Relaxed structures: Im-3m Li(110) on I4/mcm Hf2Si(211)

15 cells of Li(110) on 3 of Hf2Si(211), with [1-1-1] along [11-3]; the film is strained by +2.4% and −0.8% in the plane and −0.2% along its normal. The learned potential PET-MAD placed the film on the substrate, for up to three pairs of terminations. DFT then relaxed up to 6 Å on each side of the interface, with the rest of the substrate held and the rest of the film rigid, and the same atoms of each slab alone.

The interface (Hf60Li75Si30), relaxed in r2SCAN+rVV10:
165
Lattice="3.7676 8.1858 0 -12.1125 8.1858 0 0 0 36" pbc="T T F"
Si -8.89 7.603 6.572
Si -3.596 7.603 6.572
Si 1.697 7.603 6.572
Hf 0.448 3.167 6.94
Hf -6.372 11.352 6.94
Hf -1.078 11.352 6.94
Hf -7.586 5.221 7.207
Hf -2.293 5.221 7.207
Hf -9.112 13.407 7.207
Hf -11.593 8.109 7.292
Hf -6.3 8.109 7.292
Hf -1.007 8.109 7.292
Hf -2.26 1.966 7.643
Hf -9.079 10.152 7.643
Hf -3.786 10.152 7.643
Si -4.914 5.788 7.756
Si 0.379 5.788 7.756
Si -6.44 13.974 7.756
Si -0.908 3.881 9.149
Si -7.727 12.067 9.149
Si -2.434 12.067 9.149
Hf -8.836 7.619 9.374
Hf -3.542 7.619 9.374
Hf 1.751 7.619 9.374
Hf 0.495 1.545 9.679
Hf -6.324 9.731 9.679
Hf -1.03 9.731 9.679
Hf -3.557 4.382 9.812
Hf 1.737 4.382 9.812
Hf -5.082 12.568 9.812
Hf -6.302 6.471 10.129
Hf -1.009 6.471 10.129
Hf -7.828 14.657 10.129
Si -2.151 2.035 10.413
Si -8.97 10.221 10.413
Si -3.677 10.221 10.413
Si -10.229 8.362 11.673
Si -4.935 8.362 11.673
Si 0.358 8.362 11.673
Hf -0.77 3.922 11.911
Hf -7.589 12.107 11.911
Hf -2.296 12.107 11.911
Hf -8.838 6.015 12.23
Hf -3.545 6.015 12.23
Hf 1.749 6.015 12.23
Hf -0.763 0.665 12.387
Hf -7.582 8.851 12.387
Hf -2.289 8.851 12.387
Hf -3.537 2.759 12.706
Hf -10.357 10.945 12.706
Hf -5.063 10.945 12.706
Si -6.191 6.504 12.944
Si -0.898 6.504 12.944
Si -7.717 14.69 12.944
Si -2.161 4.646 14.208
Si -8.979 12.833 14.208
Si -3.686 12.829 14.21
Hf -10.105 8.387 14.478
Hf -4.809 8.382 14.474
Hf 0.478 8.386 14.481
Hf -0.763 2.305 14.796
Hf -7.582 10.488 14.791
Hf -2.288 10.487 14.795
Hf -4.805 5.128 14.92
Hf 0.49 5.13 14.919
Hf -6.33 13.315 14.921
Hf -7.571 7.237 15.236
Hf -2.277 7.239 15.243
Hf 3.015 7.244 15.238
Si -3.421 2.788 15.471
Si -10.234 10.976 15.472
Si -4.941 10.97 15.468
Si -11.498 9.099 16.825
Si -6.205 9.087 16.802
Si -0.916 9.093 16.834
Hf -2.064 4.668 16.977
Hf -8.885 12.864 16.978
Hf -3.601 12.853 16.988
Hf -4.823 6.749 17.308
Hf 0.468 6.756 17.302
Hf -6.35 14.942 17.305
Hf -2.018 1.478 17.412
Hf -3.549 9.649 17.419
Hf -8.83 9.656 17.417
Hf -4.796 3.515 17.712
Hf 0.51 3.526 17.709
Hf -6.315 11.699 17.702
Si -7.51 7.234 18.019
Si -2.218 7.225 18.036
Si 3.072 7.26 18.012
Li -6.119 9.026 19.342
Li -11.397 9.049 19.418
Li -0.919 9.064 19.44
Li 1.928 5.422 19.721
Li -3.404 5.334 19.774
Li -0.802 5.863 19.807
Li -8.608 11.339 19.816
Li -3.489 11.287 19.773
Li -5.094 13.588 19.813
Li -1.826 3.018 19.884
Li -6.178 5.982 19.876
Li -7.69 14.284 19.889
Li -3.551 8.063 20.095
Li 1.744 8.138 20.064
Li -8.717 8.161 20.091
Li -5.155 3.612 21.563
Li -5.83 10.945 21.557
Li 0.849 4.112 21.925
Li -0.231 1.402 22.211
Li -6.673 8.147 22.243
Li 0.338 9.559 22.223
Li -1.117 7.019 22.269
Li -10.22 7.296 22.338
Li -9.077 10.113 22.296
Li -7.754 12.859 22.339
Li -2.225 4.209 22.418
Li -4.395 6.374 22.395
Li -3.236 9.532 22.362
Li -4.035 13.362 22.43
Li 2.253 6.772 22.451
Li -1.898 1.464 24.721
Li -4.07 3.647 24.721
Li -0.643 4.193 24.721
Li -6.241 5.83 24.721
Li -2.814 6.376 24.721
Li 0.613 6.921 24.721
Li -8.412 8.013 24.721
Li -4.985 8.559 24.721
Li -1.558 9.104 24.721
Li -10.584 10.196 24.721
Li -7.157 10.741 24.721
Li -3.729 11.287 24.721
Li -9.328 12.924 24.721
Li -5.901 13.47 24.721
Li -8.072 15.653 24.721
Li -0.182 1.723 27.135
Li -2.353 3.906 27.135
Li 1.074 4.451 27.135
Li -7.952 5.543 27.135
Li -4.524 6.089 27.135
Li -1.097 6.634 27.135
Li 2.33 7.18 27.135
Li -10.123 7.726 27.135
Li -6.696 8.271 27.135
Li -3.269 8.817 27.135
Li 0.159 9.363 27.135
Li -8.867 10.454 27.135
Li -5.44 11 27.135
Li -2.013 11.546 27.135
Li -7.611 13.183 27.135
Li -1.898 1.466 29.495
Li -4.069 3.649 29.495
Li -0.642 4.195 29.495
Li -6.241 5.832 29.495
Li -2.813 6.378 29.495
Li 0.614 6.923 29.495
Li -8.412 8.015 29.495
Li -4.985 8.56 29.495
Li -1.558 9.106 29.495
Li -10.583 10.198 29.495
Li -7.156 10.743 29.495
Li -3.729 11.289 29.495
Li -9.327 12.926 29.495
Li -5.9 13.472 29.495
Li -8.072 15.655 29.495

The strained slab of Im-3m Li(110) alone (Li75), relaxed in r2SCAN+rVV10:
75
Lattice="3.7676 8.1858 0 -12.1125 8.1858 0 0 0 23.04" pbc="T T F"
Li -1.885 1.473 6.749
Li -4.056 3.656 6.749
Li -0.629 4.202 6.749
Li -6.227 5.839 6.749
Li -2.8 6.385 6.749
Li 0.627 6.931 6.749
Li -8.399 8.022 6.749
Li -4.972 8.568 6.749
Li -1.544 9.113 6.749
Li -10.57 10.205 6.749
Li -7.143 10.751 6.749
Li -3.716 11.296 6.749
Li -9.314 12.934 6.749
Li -5.887 13.479 6.749
Li -8.058 15.662 6.749
Li -0.169 1.733 9.107
Li -2.34 3.916 9.107
Li 1.087 4.462 9.107
Li -7.939 5.553 9.107
Li -4.511 6.099 9.107
Li -1.084 6.645 9.107
Li 2.343 7.191 9.107
Li -10.11 7.736 9.107
Li -6.683 8.282 9.107
Li -3.256 8.828 9.107
Li 0.171 9.373 9.107
Li -8.854 10.465 9.107
Li -5.427 11.011 9.107
Li -2 11.556 9.107
Li -7.598 13.194 9.107
Li -1.885 1.47 11.517
Li -4.056 3.653 11.517
Li -0.629 4.199 11.517
Li -6.228 5.836 11.517
Li -2.8 6.381 11.517
Li 0.627 6.927 11.517
Li -8.399 8.019 11.517
Li -4.972 8.564 11.517
Li -1.545 9.11 11.517
Li -10.57 10.201 11.517
Li -7.143 10.747 11.517
Li -3.716 11.293 11.517
Li -9.314 12.93 11.517
Li -5.887 13.476 11.517
Li -8.059 15.659 11.517
Li -0.168 1.729 13.931
Li -2.34 3.912 13.931
Li 1.087 4.457 13.931
Li -7.938 5.549 13.931
Li -4.511 6.095 13.931
Li -1.084 6.64 13.931
Li 2.343 7.186 13.931
Li -10.11 7.732 13.931
Li -6.682 8.277 13.931
Li -3.255 8.823 13.931
Li 0.172 9.369 13.931
Li -8.854 10.46 13.931
Li -5.427 11.006 13.931
Li -1.999 11.552 13.931
Li -7.598 13.189 13.931
Li -1.884 1.472 16.291
Li -4.056 3.655 16.291
Li -0.629 4.2 16.291
Li -6.227 5.838 16.291
Li -2.8 6.383 16.291
Li 0.627 6.929 16.291
Li -8.398 8.021 16.291
Li -4.971 8.566 16.291
Li -1.544 9.112 16.291
Li -10.57 10.203 16.291
Li -7.143 10.749 16.291
Li -3.715 11.295 16.291
Li -9.314 12.932 16.291
Li -5.887 13.478 16.291
Li -8.058 15.661 16.291
